Relaxed point defects in Nd2Si2O7 (P41212)

Each is one defect in a periodic cell, named by the atoms that it adds and removes. Nearby atoms may have rearranged, and its site needn't be the most stable one. Unless it was free, the lattice is the bulk crystal's, which may come from another functional.

F in place of one O atom (FNd16O55Si16, charge -1), loosely relaxed in r2SCAN:
88
Lattice="6.8603 6.8603 0 -6.8603 6.8603 0 0 0 12.4358" pbc="T T T"
O 2.118 9.087 0.053
O -4.905 5.933 0.622
O 1.976 5.914 0.665
O -0.346 4.557 0.996
O -0.333 11.429 0.964
Nd -2.658 5.774 1.426
Nd 4.231 5.771 1.439
Si -4.112 9.203 1.53
O -3.003 10.385 1.504
Nd -0.845 2.352 1.649
O -3.014 3.523 1.573
Si 0.631 5.777 1.559
O -0.481 6.957 1.629
O 6.39 6.966 1.61
Nd -0.819 9.213 1.607
Si 2.745 9.198 1.587
Si 0.636 12.642 1.552
O -3.139 7.983 2.092
O 3.729 7.975 2.134
O 1.415 2.461 2.454
O 1.411 9.3 2.501
O -5.604 5.604 3.082
O 1.254 5.583 3.088
O 4.401 5.401 3.743
O -2.514 5.39 3.757
O -1.147 9.922 4.036
O -1.164 3.079 4.087
O -0.134 7.285 4.536
Nd -2.395 7.672 4.534
O -0.125 0.423 4.575
Si -5.789 6.188 4.628
Si 1.06 6.195 4.614
Nd 4.482 7.649 4.563
Si -2.331 10.914 4.643
Si -2.373 4.059 4.675
O -3.562 9.861 4.668
Nd 1.06 2.59 4.767
Nd 1.036 9.4 4.812
O 3.298 9.816 4.751
O 2.273 7.141 5.236
O -4.594 7.18 5.216
O 0.907 4.856 5.516
O 0.946 11.707 5.537
O -2.161 4.668 6.213
O -2.073 11.473 6.181
O 4.938 7.891 6.819
O -2.104 8.095 6.771
O 0.367 2.309 7.236
O 0.457 8.887 7.215
Si -0.717 7.616 7.605
O 2.9 3.452 7.667
Si 4.153 4.485 7.718
Si -2.784 4.558 7.749
Nd -4.246 8.031 7.681
O 2.976 10.231 7.718
Si -0.616 1.085 7.782
Nd 0.663 4.654 7.779
O -6.422 6.714 7.827
Nd 2.76 7.969 7.775
Nd 0.794 11.273 7.827
O -3.738 5.78 8.316
O 3.463 5.819 8.319
O -1.391 11.017 8.637
O -1.482 4.357 8.701
F 1.223 6.604 8.877
O -1.25 7.898 9.258
O 5.595 8.122 9.304
O -4.367 8.366 9.976
O 2.694 8.409 10.077
O 1.141 3.807 10.301
O 1.189 10.646 10.311
Nd -4.508 6.092 10.738
Nd 2.369 6.082 10.786
O 0.104 13.307 10.801
Si 2.34 2.832 10.897
Si -1.103 7.504 10.85
Si 5.765 7.536 10.852
Nd -1.064 11.132 10.933
O 3.539 3.921 10.983
Nd -1.043 4.291 10.998
Si 2.397 9.711 10.972
O -3.313 3.988 11.112
O 0.08 6.422 11.093
O 4.589 6.543 11.472
O -2.344 6.575 11.47
O -0.996 8.891 11.712
O -0.969 2.011 11.77
O 2.133 2.21 12.428

F in place of one O atom (FNd16O55Si16, atomic moments summing to 0.5 μB), loosely relaxed in r2SCAN:
88
Lattice="6.8603 6.8603 0 -6.8603 6.8603 0 0 0 12.4358" pbc="T T T"
O 2.115 9.086 0.034
O -4.912 5.94 0.639
O 1.96 5.926 0.657
O -0.353 4.576 0.99
O -0.344 11.442 0.961
Nd -2.655 5.78 1.427
Nd 4.211 5.779 1.424
O -3.015 3.53 1.542
Si -4.111 9.207 1.52
O -3.007 10.391 1.487
Nd -0.848 2.367 1.628
Si 0.626 5.788 1.572
O 6.379 6.974 1.633
Nd -0.831 9.232 1.616
Si 2.744 9.205 1.565
Si 0.624 12.649 1.566
O -0.482 6.973 1.657
O -3.141 7.992 2.106
O 3.725 7.987 2.123
O 1.413 2.472 2.439
O 1.416 9.314 2.491
O 1.245 5.591 3.111
O 1.247 12.451 3.094
O -2.512 5.397 3.746
O 4.395 5.4 3.739
O -1.138 9.925 4.045
O -1.149 3.098 4.081
Nd -2.383 7.672 4.513
Nd 4.499 7.654 4.527
O -0.11 0.426 4.597
Si -5.782 6.181 4.637
Si 1.08 6.196 4.646
O -0.125 7.278 4.628
Si -2.332 10.916 4.64
Nd 1.069 2.591 4.738
Si -2.36 4.073 4.673
O -3.556 9.854 4.673
Nd 1.063 9.414 4.779
O 3.317 9.825 4.76
O -4.577 7.166 5.225
O 2.294 7.155 5.253
O 0.935 4.872 5.579
O 0.956 11.701 5.555
O -2.15 4.712 6.2
O -2.087 11.472 6.183
O 4.951 7.829 6.807
O -2.088 8.082 6.792
O 0.375 2.262 7.248
O 0.458 8.9 7.269
O 2.953 3.365 7.676
Si 4.166 4.453 7.72
Si -2.736 4.555 7.745
Si -0.759 7.843 7.713
Nd -4.267 7.959 7.658
O 3.039 10.212 7.723
Si -0.622 1.046 7.787
Nd 0.838 4.495 7.836
Nd 2.801 7.955 7.757
Nd 0.851 11.275 7.85
O -6.417 6.688 7.866
O 3.375 5.741 8.332
O -3.717 5.755 8.326
O -1.369 11.018 8.626
O -1.402 4.415 8.667
F 1.089 6.622 8.714
O -1.277 7.958 9.292
O 5.549 8.102 9.288
O -4.375 8.352 9.959
O 2.625 8.389 10.045
O 1.138 3.787 10.277
O 1.167 10.653 10.307
Nd -4.524 6.094 10.778
Nd 2.325 6.095 10.76
Si 5.737 7.536 10.848
O 0.081 13.313 10.801
Si 2.343 2.816 10.889
Si -1.118 7.519 10.89
Si 2.374 9.703 10.949
Nd -1.081 11.145 10.947
O 3.525 3.924 10.96
Nd -1.061 4.301 10.992
O 0.071 6.44 11.044
O -3.32 3.968 11.05
O -2.349 6.579 11.477
O 4.551 6.55 11.454
O -0.983 2.019 11.749
O -1.003 8.901 11.732
O 2.139 2.194 12.417

F in place of one O atom (FNd16O55Si16, charge +1), loosely relaxed in r2SCAN:
88
Lattice="6.8603 6.8603 0 -6.8603 6.8603 0 0 0 12.4358" pbc="T T T"
O 2.161 9.064 -0.001
O 2.006 5.945 0.591
O -4.86 6.001 0.676
O -0.292 4.589 0.96
O -0.296 11.457 0.953
O -2.93 3.592 1.436
Nd 4.256 5.826 1.363
Si 0.692 5.795 1.528
Nd -2.611 5.864 1.494
Si 2.831 9.256 1.511
Nd -0.728 2.386 1.614
O -0.41 6.979 1.606
O 6.414 6.991 1.629
O -2.964 10.399 1.619
Si 0.658 12.669 1.579
Nd -0.715 9.234 1.674
O 3.811 8.041 2.078
O -2.936 8.025 2.515
Si -3.802 9.414 2.549
O 1.521 9.389 2.471
O 1.464 2.399 2.587
O 1.355 5.609 3.049
O -5.584 5.622 3.117
O 4.53 5.461 3.659
O -2.418 5.369 3.765
O -1.099 3.071 4.132
O -1.098 9.927 4.126
O -3.572 9.951 4.191
Nd 4.524 7.675 4.509
Si -2.277 10.98 4.54
O -0.091 0.442 4.647
Si 1.163 6.188 4.59
O -0.024 7.292 4.561
Si -2.311 4.053 4.701
Si -5.757 6.209 4.66
Nd -2.239 7.474 4.742
O 3.36 9.831 4.743
Nd 1.123 9.471 4.777
Nd 1.013 2.575 4.913
O 2.352 7.152 5.219
O -4.553 7.198 5.273
O 0.965 4.87 5.514
O 0.969 11.732 5.573
O 4.563 4.607 6.095
O -2.159 4.734 6.222
O 4.842 7.743 6.831
O -2.012 7.813 7.002
O 0.246 2.265 7.223
O 0.319 9.133 7.2
O 2.87 3.263 7.489
Si 3.99 4.443 7.646
O 2.965 10.166 7.644
Nd -4.32 7.876 7.736
Nd 2.621 7.905 7.654
Si -0.718 1.038 7.783
Si -2.812 4.503 7.754
Nd 0.72 4.524 7.821
O -6.462 6.723 7.844
O 0.428 6.77 7.935
Si -0.657 7.976 7.882
Nd 0.789 11.333 7.872
O 3.036 5.642 8.272
O -3.804 5.688 8.355
O -1.542 11.148 8.57
O -1.494 4.374 8.684
O 5.507 8.08 9.3
O -1.245 8.207 9.414
O -4.44 8.315 10.015
O 2.453 8.312 9.962
O 1.075 3.829 10.133
O 1.093 10.603 10.298
Nd 2.296 6.069 10.732
Si 2.214 2.849 10.794
Nd -4.55 6.018 10.813
Si 5.725 7.493 10.836
O 0.06 13.253 10.78
O -3.366 3.892 10.91
O 0.054 6.428 10.882
Si -1.119 7.54 10.931
Si 2.316 9.64 10.885
Nd -1.14 11.063 10.907
O 3.445 3.863 10.99
Nd -1.122 4.255 10.988
O 4.528 6.497 11.411
O -2.347 6.569 11.489
O -1.014 1.97 11.75
O -0.992 8.872 11.85
F 1.698 2.403 12.267
